Relaxed structures: Sr(001) on NbC(110) (rock salt structure)

The metal film is strained to fit the substrate, and the learned potential PET-MAD placed it. DFT then relaxed the substrate's upper half and the film's two nearest planes, with the rest of the film rigid.

The strained film alone (28 Sr atoms), relaxed in r2SCAN+rVV10:
28
Lattice="-9.4936 0 0 -3.1645 -13.426 0 0 0 30.7904" pbc="T T F"
Sr -4.454 -5.231 16.004
Sr -8.023 -3.221 16.043
Sr -2.159 -1.328 16.03
Sr -8.92 -12.805 16.058
Sr -3.088 -10.94 16.059
Sr -6.701 -9.038 16.076
Sr -10.285 -7.071 16.058
Sr -5.997 -11.896 19.037
Sr -9.628 -9.961 19.044
Sr -3.735 -8.034 19.017
Sr -7.362 -6.124 19.024
Sr -1.477 -4.196 19.031
Sr -5.094 -2.305 19.023
Sr -8.707 -0.367 19.027
Sr -8.937 -12.842 22.082
Sr -3.06 -10.924 22.082
Sr -6.676 -9.006 22.082
Sr -10.293 -7.088 22.082
Sr -4.416 -5.17 22.082
Sr -8.033 -3.252 22.082
Sr -2.156 -1.334 22.082
Sr -5.998 -11.883 25.115
Sr -9.615 -9.965 25.115
Sr -3.738 -8.047 25.115
Sr -7.354 -6.129 25.115
Sr -1.477 -4.211 25.115
Sr -5.094 -2.293 25.115
Sr -8.711 -0.375 25.115

The substrate's slab alone (54 C and 54 Nb atoms), relaxed in r2SCAN+rVV10:
108
Lattice="-9.4936 0 0 -3.1645 -13.426 0 0 0 30.7904" pbc="T T F"
C -11.076 -8.95 5.5
C -7.911 -8.95 5.5
C -4.747 -8.95 5.5
C -7.911 -4.475 5.5
C -4.747 -4.475 5.5
C -1.582 -4.475 5.5
C -7.911 0 5.5
C -4.747 0 5.5
C -1.582 0 5.5
Nb -11.076 -11.188 5.678
Nb -7.911 -11.188 5.678
Nb -4.747 -11.188 5.678
Nb -7.911 -6.713 5.678
Nb -4.747 -6.713 5.678
Nb -1.582 -6.713 5.678
Nb -7.911 -2.237 5.678
Nb -4.747 -2.237 5.678
Nb -1.582 -2.237 5.678
C -9.493 -11.188 7.043
C -6.329 -11.188 7.043
C -3.164 -11.188 7.043
Nb -9.494 -8.95 6.98
Nb -6.329 -8.95 6.98
Nb -3.165 -8.95 6.98
C -9.493 -6.713 7.043
C -6.329 -6.713 7.043
C -3.164 -6.713 7.043
Nb -9.494 -4.475 6.98
Nb -6.329 -4.475 6.98
Nb -3.165 -4.475 6.98
C -9.493 -2.237 7.043
C -6.329 -2.237 7.043
C -3.164 -2.237 7.043
Nb -6.329 0 6.98
Nb -3.165 0 6.98
Nb 0 0 6.98
Nb -11.076 -11.188 8.652
Nb -7.911 -11.188 8.652
Nb -4.747 -11.188 8.652
C -11.076 -8.951 8.652
C -7.911 -8.951 8.652
C -4.747 -8.951 8.652
Nb -7.911 -6.713 8.652
Nb -4.747 -6.713 8.652
Nb -1.582 -6.713 8.652
C -7.911 -4.475 8.652
C -4.747 -4.475 8.652
C -1.582 -4.475 8.652
Nb -7.911 -2.238 8.652
Nb -4.747 -2.238 8.652
Nb -1.582 -2.238 8.652
C -7.911 0 8.652
C -4.747 0 8.652
C -1.582 0 8.652
C -9.494 -11.188 10.227
C -6.329 -11.188 10.227
C -3.165 -11.188 10.227
C -9.494 -6.713 10.227
C -6.329 -6.713 10.227
C -3.165 -6.713 10.227
C -9.494 -2.237 10.227
C -6.329 -2.237 10.227
C -3.165 -2.237 10.227
Nb -9.493 -8.95 10.259
Nb -6.329 -8.95 10.259
Nb -3.164 -8.95 10.259
Nb -9.493 -4.475 10.259
Nb -6.329 -4.475 10.259
Nb -3.164 -4.475 10.259
Nb -6.329 0 10.259
Nb -3.164 0 10.259
Nb 0 0 10.259
Nb -11.076 -11.188 11.911
Nb -7.911 -11.188 11.911
Nb -4.747 -11.188 11.911
C -11.076 -8.951 11.853
C -7.911 -8.951 11.853
C -4.747 -8.951 11.853
Nb -7.911 -6.713 11.911
Nb -4.747 -6.713 11.911
Nb -1.582 -6.713 11.911
C -7.911 -4.475 11.853
C -4.747 -4.475 11.853
C -1.582 -4.475 11.853
Nb -7.911 -2.238 11.911
Nb -4.747 -2.238 11.911
Nb -1.582 -2.238 11.911
C -7.911 0 11.853
C -4.747 0 11.853
C -1.582 0 11.853
Nb -9.494 -8.951 13.22
Nb -6.329 -8.951 13.22
Nb -3.164 -8.951 13.22
Nb -9.494 -4.475 13.22
Nb -6.329 -4.475 13.22
Nb -3.165 -4.475 13.22
Nb -6.329 0 13.22
Nb -3.165 0 13.22
Nb 0 0 13.22
C -9.494 -11.188 13.396
C -6.329 -11.188 13.396
C -3.164 -11.188 13.396
C -9.494 -6.713 13.396
C -6.329 -6.713 13.396
C -3.165 -6.713 13.396
C -9.494 -2.238 13.396
C -6.329 -2.238 13.396
C -3.164 -2.238 13.396

The strained film alone (28 Sr atoms), relaxed in r2SCAN+rVV10:
28
Lattice="-9.4936 0 0 -3.1645 -13.426 0 0 0 30.7904" pbc="T T F"
Sr -8.473 -12.914 15.61
Sr -2.596 -10.996 15.61
Sr -6.213 -9.078 15.61
Sr -9.829 -7.16 15.61
Sr -3.952 -5.242 15.61
Sr -7.569 -3.324 15.61
Sr -1.692 -1.406 15.61
Sr -5.525 -11.961 18.615
Sr -9.142 -10.043 18.615
Sr -3.265 -8.125 18.615
Sr -6.881 -6.207 18.615
Sr -10.498 -4.289 18.615
Sr -4.621 -2.371 18.615
Sr -8.237 -0.453 18.615
Sr -8.472 -12.918 21.683
Sr -2.595 -11 21.683
Sr -6.212 -9.082 21.683
Sr -9.828 -7.164 21.683
Sr -3.951 -5.246 21.683
Sr -7.568 -3.328 21.683
Sr -1.691 -1.41 21.683
Sr -5.534 -11.959 24.716
Sr -9.15 -10.041 24.716
Sr -3.273 -8.123 24.716
Sr -6.89 -6.205 24.716
Sr -1.013 -4.287 24.716
Sr -4.63 -2.369 24.716
Sr -8.246 -0.451 24.716
